Relaxed point defects in Fe5B2 (Cmmm)

Each is one defect in a periodic cell, named by the atoms that it adds and removes. Nearby atoms may have rearranged, and its site needn't be the most stable one. Unless it was free, the lattice is the bulk crystal's, which may come from another functional.

One interstitial H atom (B18Fe45H, net moment 109.9 μB), relaxed in r2SCAN with the lattice free:
64
Lattice="8.7175 0 0 -8.7175 0 -8.6079 13.0762 8.2006 0" pbc="T T T"
Fe -4.363 1.412 -7.179
Fe -1.451 1.449 -7.206
Fe 1.461 1.412 -7.179
B -1.451 3.608 -7.179
B 1.454 3.599 -7.179
B 4.362 3.599 -7.179
B 2.908 4.585 -7.179
B 5.813 4.594 -7.179
B 8.721 4.594 -7.179
Fe 11.625 6.744 -7.206
Fe 5.82 6.781 -7.179
Fe 8.713 6.781 -7.179
H 11.625 8.197 -6.364
Fe 0.004 2.946 -5.742
Fe 2.908 2.945 -5.741
Fe 5.812 2.946 -5.742
Fe 4.363 5.247 -5.742
Fe 7.267 5.248 -5.741
Fe 10.171 5.247 -5.742
Fe 7.267 8.197 -5.74
Fe 10.103 8.197 -5.713
Fe 13.147 8.197 -5.713
Fe -1.451 1.414 -4.298
Fe 1.465 1.414 -4.299
Fe 4.35 1.414 -4.299
B 1.455 3.601 -4.306
B 4.361 3.601 -4.306
B 7.267 3.602 -4.308
B 5.814 4.592 -4.306
B 8.719 4.592 -4.306
B 11.625 4.592 -4.308
Fe 8.709 6.78 -4.299
Fe 11.625 6.779 -4.298
Fe 14.542 6.78 -4.299
Fe 2.908 2.947 -2.872
Fe 5.813 2.942 -2.874
Fe 8.72 2.942 -2.874
Fe 7.267 5.246 -2.872
Fe 10.172 5.252 -2.874
Fe 13.079 5.252 -2.874
Fe 10.171 8.197 -2.868
Fe 13.08 8.197 -2.868
Fe 15.984 8.197 -2.868
Fe 1.457 1.411 -1.438
Fe 4.359 1.411 -1.438
Fe 7.267 1.41 -1.441
B 4.36 3.601 -1.441
B 7.267 3.6 -1.44
B 10.173 3.601 -1.441
B 8.719 4.592 -1.441
B 11.625 4.594 -1.44
B 14.532 4.592 -1.441
Fe 11.625 6.783 -1.441
Fe 14.533 6.782 -1.438
Fe 17.435 6.782 -1.438
Fe 5.813 2.945 -0.007
Fe 8.721 2.945 -0.007
Fe 11.625 2.944 -0.007
Fe 10.171 5.248 -0.007
Fe 13.079 5.248 -0.007
Fe 15.984 5.249 -0.007
Fe 13.085 8.197 -0.012
Fe 15.984 8.197 -0.004
Fe 18.883 8.197 -0.012

One interstitial N atom (B24Fe60N, net moment 146.9 μB), relaxed in r2SCAN with the lattice free:
85
Lattice="8.7554 0 0 -13.1332 8.196 5.7475 0 -16.3921 0" pbc="T T T"
Fe 2.92 -13.427 0.007
Fe 2.92 -2.975 0.007
Fe 0.014 -0.005 0.008
Fe 2.92 -0.005 0.025
Fe 5.826 -0.005 0.008
B -1.458 -12.803 1.422
B 1.462 -12.782 1.428
B 4.379 -12.782 1.428
B -2.913 -11.813 1.418
B -0.002 -11.813 1.418
B 2.92 -11.778 1.427
Fe -2.873 -9.637 1.38
Fe -0.042 -9.637 1.38
Fe -2.873 -6.764 1.38
Fe -0.042 -6.764 1.38
B -2.913 -4.588 1.418
B -0.002 -4.588 1.418
B 2.92 -4.623 1.427
B -1.458 -3.599 1.422
B 1.462 -3.619 1.428
B 4.379 -3.619 1.428
Fe -1.458 -1.415 1.425
Fe 1.465 -1.425 1.44
Fe 4.375 -1.425 1.44
Fe -1.458 1.406 1.425
Fe 1.465 1.416 1.44
Fe 4.375 1.416 1.44
Fe 2.92 -9.585 1.451
Fe 2.92 -6.816 1.451
Fe -1.458 -11.157 2.862
Fe -4.356 -11.139 2.862
Fe 1.441 -11.139 2.862
N -5.835 -8.201 2.862
Fe -4.042 -8.201 2.862
Fe -1.458 -8.201 2.862
Fe 1.127 -8.201 2.862
Fe -4.356 -5.262 2.862
Fe 1.441 -5.262 2.862
Fe -1.458 -5.244 2.862
Fe -5.835 -2.969 2.862
Fe -2.916 -2.952 2.862
Fe 0.001 -2.952 2.862
Fe -5.835 -0.005 2.862
Fe -2.916 -0.005 2.862
Fe 0.001 -0.005 2.862
Fe -2.916 2.943 2.862
Fe 0.001 2.943 2.862
Fe -5.835 2.959 2.862
Fe -8.797 -9.637 4.343
Fe -5.835 -9.585 4.272
Fe -2.873 -9.637 4.343
Fe -8.797 -6.764 4.343
Fe -5.835 -6.816 4.272
Fe -2.873 -6.764 4.343
B -8.758 -4.588 4.305
B -5.835 -4.623 4.297
B -2.913 -4.588 4.305
B -7.294 -3.619 4.296
B -4.377 -3.619 4.296
B -1.458 -3.599 4.301
Fe -7.29 -1.425 4.284
Fe -4.38 -1.425 4.284
Fe -1.458 -1.415 4.298
Fe -7.29 1.416 4.284
Fe -4.38 1.416 4.284
Fe -1.458 1.406 4.298
B -7.294 3.61 4.296
B -4.377 3.61 4.296
B -1.458 3.589 4.301
B -8.758 4.579 4.305
B -5.835 4.614 4.297
B -2.913 4.579 4.305
Fe -7.294 -5.264 5.739
Fe -4.377 -5.264 5.739
Fe -5.835 -2.975 5.716
Fe -11.671 -2.941 5.732
Fe -8.755 -2.941 5.732
Fe -11.685 -0.005 5.715
Fe -8.741 -0.005 5.715
Fe -5.835 -0.005 5.699
Fe -11.671 2.932 5.732
Fe -8.755 2.932 5.732
Fe -5.835 2.965 5.716
Fe -7.294 5.255 5.739
Fe -4.377 5.255 5.739

One interstitial O atom (B24Fe60O, net moment 147.7 μB), relaxed in r2SCAN with the lattice free:
85
Lattice="8.7581 0 0 -13.1371 8.2143 5.7482 0 -16.4285 0" pbc="T T T"
B -1.459 -12.8 1.437
B 1.465 -12.823 1.427
B 4.388 -12.8 1.437
B -2.914 -11.81 1.431
B 0.005 -11.828 1.428
B 2.924 -11.828 1.428
Fe -2.914 -9.623 1.427
Fe 0.011 -9.633 1.415
Fe 2.919 -9.633 1.415
Fe -2.914 -6.794 1.427
Fe 0.011 -6.784 1.415
Fe 2.919 -6.784 1.415
B -2.914 -4.606 1.431
B 0.005 -4.588 1.428
B 2.924 -4.588 1.428
B -1.459 -3.617 1.437
B 1.465 -3.593 1.427
B 4.388 -3.617 1.437
Fe 1.465 -1.404 1.447
Fe 1.465 1.416 1.447
Fe -1.501 -1.44 1.483
Fe 4.43 -1.44 1.483
Fe -1.501 1.452 1.483
Fe 4.43 1.452 1.483
Fe -4.391 -8.208 2.836
Fe -1.438 -8.208 2.836
Fe 1.465 -8.208 2.828
Fe -4.374 -11.157 2.864
Fe -1.455 -11.157 2.864
Fe 1.465 -11.187 2.851
Fe -4.374 -5.26 2.864
Fe -1.455 -5.26 2.864
Fe 1.465 -5.23 2.851
Fe -2.914 -2.973 2.885
Fe -5.834 -2.942 2.872
Fe 0.005 -2.942 2.872
Fe -5.817 0.006 2.9
Fe -2.914 0.006 2.908
Fe -0.012 0.006 2.9
Fe -5.834 2.954 2.872
Fe -2.914 2.985 2.885
Fe 0.005 2.954 2.872
Fe -8.707 -9.654 4.253
Fe -5.88 -9.654 4.253
Fe -2.914 -9.618 4.289
Fe -8.707 -6.763 4.253
Fe -5.88 -6.763 4.253
Fe -2.914 -6.798 4.289
B -8.749 -4.585 4.299
B -5.838 -4.585 4.299
B -2.914 -4.609 4.309
B -7.293 -3.596 4.305
B -4.374 -3.614 4.308
B -1.455 -3.614 4.308
Fe -7.293 -1.409 4.31
Fe -4.369 -1.418 4.322
Fe -1.46 -1.418 4.322
Fe -7.293 1.421 4.31
Fe -4.369 1.431 4.322
Fe -1.46 1.431 4.322
B -7.293 3.608 4.305
B -4.374 3.626 4.308
B -1.455 3.626 4.308
B -8.749 4.597 4.299
B -5.838 4.597 4.299
B -2.914 4.621 4.309
O -11.672 -8.208 5.742
Fe -9.841 -8.208 5.742
Fe -7.293 -8.208 5.742
Fe -4.746 -8.208 5.742
Fe -10.194 -5.253 5.742
Fe -4.393 -5.253 5.742
Fe -7.293 -5.241 5.742
Fe -11.672 -2.959 5.742
Fe -8.752 -2.947 5.742
Fe -5.835 -2.947 5.742
Fe -11.672 0.006 5.742
Fe -8.754 0.006 5.742
Fe -5.833 0.006 5.742
Fe -11.672 2.971 5.742
Fe -8.752 2.959 5.742
Fe -5.835 2.959 5.742
Fe -10.194 5.265 5.742
Fe -7.293 5.253 5.742
Fe -4.393 5.265 5.742

One interstitial C atom (B24CFe60, net moment 145.9 μB), relaxed in r2SCAN with the lattice free:
85
Lattice="8.7553 0 0 -13.133 8.1924 5.7429 0 -16.3849 0" pbc="T T T"
B -1.458 -12.799 1.436
B 1.462 -12.775 1.426
B 4.378 -12.775 1.426
B -2.913 -11.807 1.437
B -0.002 -11.807 1.437
B 2.92 -11.77 1.425
Fe 2.92 -9.579 1.403
Fe 2.92 -6.816 1.403
B -2.913 -4.587 1.437
B -0.002 -4.587 1.437
B 2.92 -4.625 1.425
B -1.458 -3.596 1.436
B 1.462 -3.619 1.426
B 4.378 -3.619 1.426
Fe -1.458 -1.414 1.432
Fe 1.464 -1.424 1.416
Fe 4.376 -1.424 1.416
Fe -1.458 1.405 1.432
Fe 1.464 1.415 1.416
Fe 4.376 1.415 1.416
Fe -2.871 -9.632 1.474
Fe -0.044 -9.632 1.474
Fe -2.871 -6.762 1.474
Fe -0.044 -6.762 1.474
Fe -5.835 -2.973 2.846
Fe -5.835 -0.005 2.83
Fe -5.835 2.964 2.846
Fe -1.458 -11.165 2.886
Fe -4.375 -11.133 2.869
Fe 1.46 -11.133 2.869
Fe -4.365 -8.197 2.879
Fe -1.458 -8.197 2.903
Fe 1.45 -8.197 2.879
Fe -4.375 -5.262 2.869
Fe 1.46 -5.262 2.869
Fe -1.458 -5.229 2.886
Fe -2.918 -2.94 2.864
Fe 0.003 -2.94 2.864
Fe -2.928 -0.005 2.853
Fe 0.013 -0.005 2.853
Fe -2.918 2.931 2.864
Fe 0.003 2.931 2.864
Fe -8.757 -9.617 4.316
Fe -5.835 -9.606 4.301
Fe -2.913 -9.617 4.316
Fe -8.757 -6.777 4.316
Fe -5.835 -6.788 4.301
Fe -2.913 -6.777 4.316
B -8.755 -4.583 4.306
B -5.835 -4.606 4.296
B -2.915 -4.583 4.306
B -7.29 -3.615 4.295
B -4.38 -3.615 4.295
B -1.458 -3.577 4.307
Fe -7.249 -1.44 4.259
Fe -4.421 -1.44 4.259
Fe -1.458 -1.386 4.33
Fe -7.249 1.431 4.259
Fe -4.421 1.431 4.259
Fe -1.458 1.377 4.33
B -7.29 3.606 4.295
B -4.38 3.606 4.295
B -1.458 3.568 4.307
B -8.755 4.573 4.306
B -5.835 4.597 4.296
B -2.915 4.573 4.306
Fe -10.213 -8.197 5.738
Fe -7.293 -8.197 5.738
Fe -4.377 -8.197 5.738
Fe -10.213 -5.231 5.738
Fe -7.294 -5.249 5.738
Fe -4.376 -5.249 5.738
Fe -5.835 -2.961 5.738
Fe -11.694 -2.936 5.738
Fe -8.732 -2.936 5.738
Fe -12.003 -0.005 5.738
C -10.213 -0.005 5.738
Fe -8.423 -0.005 5.738
Fe -5.835 -0.005 5.738
Fe -11.694 2.927 5.738
Fe -8.732 2.927 5.738
Fe -5.835 2.952 5.738
Fe -10.213 5.222 5.738
Fe -7.294 5.24 5.738
Fe -4.376 5.24 5.738

One interstitial He atom (B24Fe60He, net moment 147 μB), relaxed in r2SCAN with the lattice free:
85
Lattice="8.7244 0.0006 0 -13.086 8.2256 5.7405 26.172 -16.4512 0" pbc="T T T"
He 26.829 -15.015 0
Fe 23.261 -13.486 0
Fe 29.097 -13.482 0
Fe 26.117 -13.362 0
Fe 18.906 -11.178 0
Fe 21.807 -11.18 0
Fe 24.704 -11.158 0
Fe 15.999 -8.228 0
Fe 18.907 -8.225 0
Fe 21.806 -8.225 0
Fe 10.182 -5.266 0
Fe 13.084 -5.268 0
Fe 15.995 -5.266 0
Fe 5.811 -2.963 0
Fe 8.721 -2.964 0
Fe 11.632 -2.956 0
Fe 8.647 -0.154 0
Fe 2.938 -0.013 0
Fe 5.81 -0.003 0
B 21.813 -12.83 1.438
B 24.705 -12.821 1.448
B 27.628 -12.828 1.441
B 20.357 -11.839 1.438
B 23.26 -11.83 1.439
Fe 17.455 -9.643 1.429
Fe 20.355 -9.646 1.433
Fe 23.259 -9.642 1.432
Fe 11.632 -6.805 1.433
Fe 14.541 -6.807 1.418
Fe 17.457 -6.801 1.424
B 8.727 -4.607 1.429
B 11.632 -4.608 1.435
B 14.539 -4.611 1.432
B 7.269 -3.618 1.432
B 10.178 -3.612 1.432
B 13.085 -3.616 1.435
Fe 4.365 -1.423 1.438
Fe 10.186 -1.424 1.444
Fe 4.37 1.42 1.438
B 26.17 -11.822 1.45
Fe 7.248 -1.438 1.452
Fe -1.492 1.418 1.455
Fe 1.553 1.407 1.595
Fe 16.02 -8.242 2.841
Fe 18.902 -11.186 2.871
Fe 21.809 -11.182 2.871
Fe 24.717 -11.179 2.873
Fe 18.899 -8.226 2.861
Fe 21.803 -8.23 2.86
Fe 10.174 -5.263 2.865
Fe 13.083 -5.267 2.869
Fe 16.007 -5.259 2.857
Fe 5.816 -2.96 2.87
Fe 8.723 -2.956 2.87
Fe 11.631 -2.953 2.867
Fe 2.934 -0.017 2.9
Fe 5.813 -0.001 2.88
Fe 8.717 -0.005 2.881
Fe -2.912 2.963 2.876
Fe -0.003 2.958 2.871
Fe 2.921 2.967 2.884
Fe 14.639 -6.819 4.145
Fe 20.334 -9.664 4.288
Fe 17.451 -9.649 4.303
Fe 23.272 -9.649 4.297
Fe 11.594 -6.808 4.285
Fe 17.456 -6.805 4.303
B 8.727 -4.605 4.302
B 11.619 -4.595 4.292
B 14.542 -4.603 4.299
B 7.271 -3.613 4.303
B 10.174 -3.604 4.301
B 13.084 -3.596 4.29
Fe 4.368 -1.418 4.311
Fe 7.269 -1.42 4.308
Fe 10.173 -1.417 4.309
Fe -1.454 1.42 4.308
Fe 1.455 1.419 4.323
Fe 4.371 1.425 4.316
B -4.359 3.619 4.311
B -1.454 3.618 4.306
B 1.453 3.615 4.309
B -5.817 4.608 4.309
B -2.908 4.613 4.308
B -0.001 4.61 4.306

One interstitial F atom (B24FFe60, net moment 148.5 μB), relaxed in r2SCAN with the lattice free:
85
Lattice="8.7589 0 0 -13.1383 8.2458 5.7572 0 -16.4916 0" pbc="T T T"
Fe 2.921 -13.506 0.005
Fe 2.921 -2.995 0.005
Fe 0.022 -0.005 0.033
Fe 2.921 -0.005 0.035
Fe 5.821 -0.005 0.033
Fe 2.921 -9.707 1.323
Fe 2.921 -6.794 1.323
B -1.458 -12.875 1.43
B 1.461 -12.863 1.432
B 4.381 -12.863 1.432
B -2.915 -11.885 1.423
B -0.001 -11.885 1.423
B 2.921 -11.875 1.434
Fe -2.871 -9.707 1.366
Fe -0.046 -9.707 1.366
Fe -2.871 -6.794 1.366
Fe -0.046 -6.794 1.366
B -2.915 -4.616 1.423
B -0.001 -4.616 1.423
B 2.921 -4.626 1.434
B -1.458 -3.626 1.43
B 1.461 -3.638 1.432
B 4.381 -3.638 1.432
Fe -1.458 -1.431 1.443
Fe 1.468 -1.439 1.446
Fe 4.375 -1.439 1.446
Fe -1.458 1.422 1.443
Fe 1.468 1.43 1.446
Fe 4.375 1.43 1.446
Fe -4.365 -11.216 2.867
Fe -1.458 -11.23 2.867
Fe 1.448 -11.216 2.867
F -5.838 -8.25 2.867
Fe -3.953 -8.25 2.867
Fe -1.458 -8.25 2.867
Fe 1.037 -8.25 2.867
Fe -4.365 -5.285 2.867
Fe -1.458 -5.271 2.867
Fe 1.448 -5.285 2.867
Fe -5.838 -2.983 2.867
Fe -2.918 -2.976 2.867
Fe 0.002 -2.976 2.867
Fe -5.838 -0.005 2.867
Fe -2.922 -0.005 2.867
Fe 0.005 -0.005 2.867
Fe -5.838 2.974 2.867
Fe -2.918 2.967 2.867
Fe 0.002 2.967 2.867
B -8.76 -4.616 4.31
B -5.838 -4.626 4.299
B -2.915 -4.616 4.31
B -7.298 -3.638 4.301
B -4.377 -3.638 4.301
B -1.458 -3.626 4.303
Fe -7.291 -1.439 4.287
Fe -4.384 -1.439 4.287
Fe -1.458 -1.431 4.29
Fe -7.291 1.43 4.287
Fe -4.384 1.43 4.287
Fe -1.458 1.422 4.29
B -7.298 3.629 4.301
B -4.377 3.629 4.301
B -1.458 3.616 4.303
B -8.76 4.607 4.31
B -5.838 4.617 4.299
B -2.915 4.607 4.31
Fe -8.804 -9.707 4.367
Fe -5.838 -9.707 4.41
Fe -2.871 -9.707 4.367
Fe -8.804 -6.794 4.367
Fe -5.838 -6.794 4.41
Fe -2.871 -6.794 4.367
Fe -11.68 -2.976 5.737
Fe -8.754 -2.976 5.737
Fe -5.838 -2.995 5.728
Fe -11.697 -0.005 5.7
Fe -8.737 -0.005 5.7
Fe -5.838 -0.005 5.698
Fe -11.68 2.966 5.737
Fe -8.754 2.966 5.737
Fe -5.838 2.986 5.728
Fe -7.3 -5.279 5.754
Fe -4.375 -5.279 5.754
Fe -7.3 5.27 5.754
Fe -4.375 5.27 5.754

One interstitial Zn atom (B24Fe60Zn, net moment 145.3 μB), relaxed in r2SCAN with the lattice free:
85
Lattice="8.8241 0.022 0 -13.216 8.1923 5.7372 26.4319 -16.3846 0" pbc="T T T"
Fe 29.366 -16.343 0.001
Fe 13.203 -8.162 0.003
Fe 19.08 -8.151 0.018
Fe 10.272 -5.2 0.018
Fe 13.216 -5.2 0.003
Fe 8.789 -2.903 0.003
Fe 11.747 -2.882 0.008
Zn 27.908 -12.933 1.428
B 22.061 -12.726 1.428
B 24.954 -12.736 1.428
B 20.656 -11.656 1.428
B 23.506 -11.726 1.428
B 26.333 -11.646 1.428
Fe 17.596 -9.547 1.428
Fe 20.562 -9.541 1.428
Fe 23.498 -9.541 1.428
Fe 11.738 -6.738 1.428
Fe 14.676 -6.737 1.428
Fe 17.613 -6.727 1.428
B 8.794 -4.552 1.428
B 11.746 -4.536 1.428
B 14.681 -4.545 1.428
B 7.322 -3.579 1.428
B 10.268 -3.552 1.428
B 13.216 -3.551 1.428
Fe 4.409 -1.375 1.428
Fe 7.301 -1.403 1.428
Fe 10.25 -1.37 1.428
Fe 1 1.219 1.428
Fe -1.531 1.426 1.428
B 2.842 1.512 1.428
Fe 4.716 1.471 1.428
Fe 19.08 -8.151 2.839
Fe 10.272 -5.2 2.838
Fe 11.747 -2.882 2.848
Fe 22.048 -11.084 2.877
Fe 24.942 -11.066 2.88
Fe 19.073 -11.05 2.877
Fe 13.203 -8.162 2.854
Fe 16.137 -8.147 2.863
Fe 13.216 -5.2 2.853
Fe 16.148 -5.201 2.859
Fe 5.858 -2.929 2.869
Fe 8.789 -2.903 2.853
Fe 2.934 0.042 2.855
Fe 5.893 -0.001 2.903
Fe 8.703 -0.039 2.943
Fe 3.115 2.939 2.94
Fe -2.924 3.027 2.898
Fe -0.167 2.934 2.956
Fe 11.7 -6.75 4.248
B 11.726 -4.524 4.245
Fe 17.602 -9.57 4.295
Fe 20.532 -9.591 4.256
Fe 23.497 -9.546 4.304
Fe 14.658 -6.753 4.308
Fe 17.655 -6.747 4.266
B 14.684 -4.561 4.343
B 8.83 -4.541 4.252
B 7.33 -3.586 4.299
B 13.215 -3.556 4.293
B 10.275 -3.534 4.256
Fe 4.386 -1.378 4.298
Fe 7.316 -1.399 4.337
Fe 10.281 -1.354 4.289
Fe -1.516 1.442 4.345
Fe 1.442 1.439 4.285
Fe 4.439 1.445 4.327
B 1.468 3.632 4.25
B -4.386 3.651 4.341
B -1.49 3.668 4.348
B -5.885 4.606 4.295
B -0.001 4.636 4.301
B -2.941 4.658 4.337
Fe 13.048 -5.259 5.638
Fe 19.109 -8.193 5.691
Fe 21.919 -8.232 5.651
Fe 16.331 -5.253 5.654
Fe 10.292 -5.165 5.695
Fe 5.857 -2.857 5.716
Fe 8.832 -2.892 5.716
Fe 11.726 -2.874 5.714
Fe 2.921 0.046 5.731
Fe 2.932 2.991 5.735
Fe -7.358 5.263 5.725

One interstitial Ni atom (B24Fe60Ni, net moment 145.6 μB), relaxed in r2SCAN with the lattice free:
85
Lattice="8.7262 0 0 -13.0892 8.1801 5.7749 0 -16.4044 0.062" pbc="T T T"
Fe 0.019 -3.006 0.03
Fe 2.91 -2.995 0.02
Fe 5.801 -3.006 0.03
Fe 0.023 -0.003 0.018
Fe 5.797 -0.003 0.018
Fe 2.91 -9.459 0.925
Fe -2.897 -9.637 1.429
Fe -0.009 -9.637 1.429
Fe 2.91 -6.841 1.407
B -2.907 -4.662 1.446
B 0.001 -4.662 1.446
B 2.91 -4.668 1.438
B 1.458 -3.667 1.448
B 4.362 -3.667 1.448
Fe 1.464 -1.459 1.434
Fe 4.356 -1.459 1.434
Fe -1.453 1.405 1.416
Fe 1.459 1.404 1.414
Fe 4.361 1.404 1.414
B 1.427 -12.851 1.468
B 4.393 -12.851 1.468
B -1.453 -12.807 1.46
B -2.919 -11.813 1.457
B 0.012 -11.813 1.457
Ni 2.91 -11.639 1.509
Fe -2.904 -6.843 1.455
Fe -0.003 -6.843 1.455
B -1.453 -3.658 1.45
Fe -1.453 -1.461 1.453
B -5.816 -9.896 2.744
Fe -5.816 -0.026 2.839
Fe -2.923 -0.019 2.841
Fe 0.017 -0.019 2.841
Fe -1.453 -11.188 2.931
Fe -4.403 -8.304 2.898
Fe -1.453 -8.254 2.904
Fe 1.497 -8.304 2.898
Fe -4.366 -5.332 2.882
Fe -1.453 -5.315 2.892
Fe 1.459 -5.332 2.882
Fe -5.816 -3.018 2.864
Fe -2.915 -3.012 2.865
Fe 0.008 -3.012 2.865
Fe -5.816 2.872 2.905
Fe -2.898 2.924 2.861
Fe -0.008 2.924 2.861
Fe -4.207 -11.152 3.056
Fe 1.301 -11.152 3.056
Fe -1.453 -1.446 4.224
Fe -8.715 -6.849 4.339
Fe -2.917 -6.849 4.339
B -8.723 -4.656 4.326
B -5.816 -4.681 4.32
B -2.909 -4.656 4.326
B -7.248 -3.672 4.299
B -4.385 -3.672 4.299
B -1.453 -3.641 4.342
Fe -7.235 -1.456 4.265
Fe -4.397 -1.456 4.265
Fe -7.244 1.393 4.284
Fe -4.388 1.393 4.284
Fe -1.453 1.382 4.275
B -1.453 3.538 4.332
B -7.275 3.564 4.326
B -4.357 3.564 4.326
B -5.816 4.563 4.334
Fe -8.753 -9.645 4.418
Fe -2.879 -9.645 4.418
Fe -5.816 -6.862 4.355
B -8.758 4.544 4.366
B -2.874 4.544 4.366
Fe -5.816 -9.678 4.639
Fe -11.745 -2.942 5.648
Fe -8.613 -2.942 5.648
Fe -11.725 0.029 5.649
Fe -8.634 0.029 5.649
Fe -5.816 -0.043 5.748
Fe -10.179 -8.233 5.829
Fe -10.179 -5.344 5.753
Fe -7.264 -5.307 5.788
Fe -4.368 -5.307 5.788
Fe -5.816 -3.007 5.764
Fe -11.636 2.879 5.768
Fe -8.723 2.879 5.768
Fe -5.816 2.887 5.778

One interstitial P atom (B24Fe60P, net moment 145.6 μB), relaxed in r2SCAN with the lattice free:
85
Lattice="8.765 0 0 -13.1475 8.2158 5.7897 0 -16.4316 0" pbc="T T T"
Fe 1.481 -11.202 0.009
Fe 4.365 -11.202 0.009
Fe 7.305 -11.158 0.011
Fe 1.493 -8.192 0.038
Fe 4.353 -8.192 0.038
Fe 1.475 -5.189 0.013
Fe 4.37 -5.189 0.013
Fe 7.305 -5.22 0.011
Fe 7.305 -8.197 0.093
B -1.46 -12.796 1.442
B 1.448 -12.847 1.442
B 4.398 -12.847 1.442
B 2.923 -11.885 1.442
B -2.924 -11.818 1.442
B 0.005 -11.818 1.442
Fe 2.923 -9.653 1.442
Fe -2.952 -9.636 1.442
Fe 0.032 -9.636 1.442
Fe -2.945 -6.745 1.442
Fe 0.026 -6.745 1.442
Fe 2.923 -6.737 1.442
B -2.928 -4.546 1.442
B 0.008 -4.546 1.442
B 2.923 -4.519 1.442
B -1.46 -3.572 1.442
B 1.46 -3.529 1.442
B 4.386 -3.529 1.442
Fe -1.46 -1.39 1.442
Fe 1.481 -1.336 1.442
Fe 4.364 -1.336 1.442
P 2.923 0.564 1.442
Fe -1.46 1.442 1.442
Fe 1.092 1.479 1.442
Fe 4.753 1.479 1.442
Fe -4.412 -8.192 2.847
Fe -1.46 -8.197 2.791
Fe 1.493 -8.192 2.847
Fe -4.4 -11.202 2.875
Fe -1.46 -11.158 2.873
Fe 1.481 -11.202 2.875
Fe -4.395 -5.189 2.871
Fe -1.46 -5.22 2.874
Fe 1.475 -5.189 2.871
Fe -5.842 -2.88 2.903
Fe -2.915 -2.914 2.894
Fe -0.004 -2.914 2.894
Fe -5.842 2.892 2.9
Fe -2.884 3.007 2.928
Fe -0.036 3.007 2.928
Fe -2.874 -0.002 2.952
Fe -0.046 -0.002 2.952
Fe -5.842 -0.049 3.39
Fe -8.689 -9.648 4.233
Fe -2.996 -9.648 4.233
Fe -5.842 -9.635 4.29
Fe -8.707 -6.761 4.252
Fe -5.842 -6.756 4.296
Fe -2.978 -6.761 4.252
B -8.761 -4.588 4.328
B -2.924 -4.588 4.328
B -5.842 -4.548 4.312
B -7.309 -3.579 4.332
B -4.376 -3.579 4.332
B -1.46 -3.622 4.345
B -7.307 3.628 4.346
B -4.378 3.628 4.346
B -8.759 4.637 4.341
B -5.842 4.594 4.329
B -2.926 4.637 4.341
Fe -7.378 -1.432 4.441
Fe -4.306 -1.432 4.441
Fe -1.46 -1.419 4.384
Fe -7.361 1.455 4.422
Fe -4.324 1.455 4.422
Fe -1.46 1.46 4.378
B -1.46 3.668 4.362
Fe -10.225 -8.264 5.284
Fe -7.257 -8.218 5.722
Fe -4.428 -8.218 5.722
Fe -7.266 -5.208 5.746
Fe -4.419 -5.208 5.746
Fe -10.225 -5.324 5.774
Fe -10.225 5.336 5.77
Fe -7.298 5.301 5.78
Fe -4.387 5.301 5.78

One interstitial S atom (B24Fe60S, net moment 147 μB), relaxed in r2SCAN with the lattice free:
85
Lattice="8.78 0 0 -13.17 8.2519 5.7734 0 -16.5039 0" pbc="T T T"
B 1.464 -12.857 1.437
B -1.467 -12.836 1.443
B 4.396 -12.836 1.443
B 0.001 -11.867 1.43
B 2.928 -11.867 1.43
B -2.926 -11.847 1.437
Fe -2.926 -9.652 1.421
Fe 0.006 -9.661 1.412
Fe 2.923 -9.661 1.412
Fe -2.926 -6.792 1.422
Fe 0.006 -6.783 1.412
Fe 2.923 -6.783 1.412
B -2.926 -4.597 1.437
B 0.001 -4.577 1.43
B 2.928 -4.577 1.43
B -1.467 -3.608 1.443
B 1.464 -3.587 1.438
B 4.395 -3.608 1.443
Fe -1.526 -1.439 1.52
Fe 1.464 -1.435 1.534
Fe 4.455 -1.439 1.52
Fe -1.526 1.5 1.521
Fe 1.464 1.495 1.531
Fe 4.454 1.5 1.521
Fe -4.41 -8.222 2.839
Fe -1.442 -8.222 2.839
Fe 1.464 -8.222 2.819
Fe -4.395 -11.197 2.862
Fe -1.456 -11.197 2.862
Fe 1.464 -11.223 2.853
Fe -4.395 -5.247 2.862
Fe -1.457 -5.247 2.862
Fe 1.464 -5.22 2.853
Fe -2.926 -2.971 2.91
Fe -5.846 -2.945 2.901
Fe -0.005 -2.945 2.901
Fe -5.832 0.03 2.923
Fe -2.926 0.03 2.944
Fe -0.02 0.03 2.923
Fe -5.847 3.005 2.901
Fe -2.926 3.032 2.91
Fe -0.005 3.005 2.901
Fe -8.715 -9.691 4.243
Fe -5.916 -9.691 4.243
Fe -2.926 -9.687 4.229
Fe -8.716 -6.752 4.242
Fe -5.916 -6.752 4.242
Fe -2.926 -6.757 4.232
B -8.775 -4.585 4.32
B -5.857 -4.585 4.32
B -2.926 -4.605 4.325
B -7.316 -3.595 4.326
B -4.389 -3.615 4.333
B -1.462 -3.615 4.333
Fe -7.316 -1.4 4.342
Fe -7.316 1.46 4.341
B -7.316 3.655 4.326
B -4.389 3.675 4.333
B -1.462 3.675 4.333
B -8.775 4.644 4.319
B -5.857 4.644 4.319
B -2.926 4.665 4.325
Fe -4.384 -1.409 4.351
Fe -1.467 -1.409 4.351
Fe -4.384 1.469 4.351
Fe -1.467 1.469 4.351
S -11.706 -8.225 5.768
Fe -9.703 -8.221 5.768
Fe -7.316 -8.221 5.768
Fe -4.929 -8.221 5.768
Fe -10.221 -5.267 5.768
Fe -4.411 -5.267 5.768
Fe -7.316 -5.245 5.768
Fe -11.706 -2.964 5.768
Fe -8.779 -2.951 5.768
Fe -5.853 -2.951 5.768
Fe -11.706 0.03 5.768
Fe -8.779 0.03 5.768
Fe -5.853 0.03 5.768
Fe -11.706 3.025 5.768
Fe -8.779 3.011 5.768
Fe -5.853 3.011 5.768
Fe -10.221 5.327 5.768
Fe -7.316 5.305 5.768
Fe -4.41 5.327 5.768
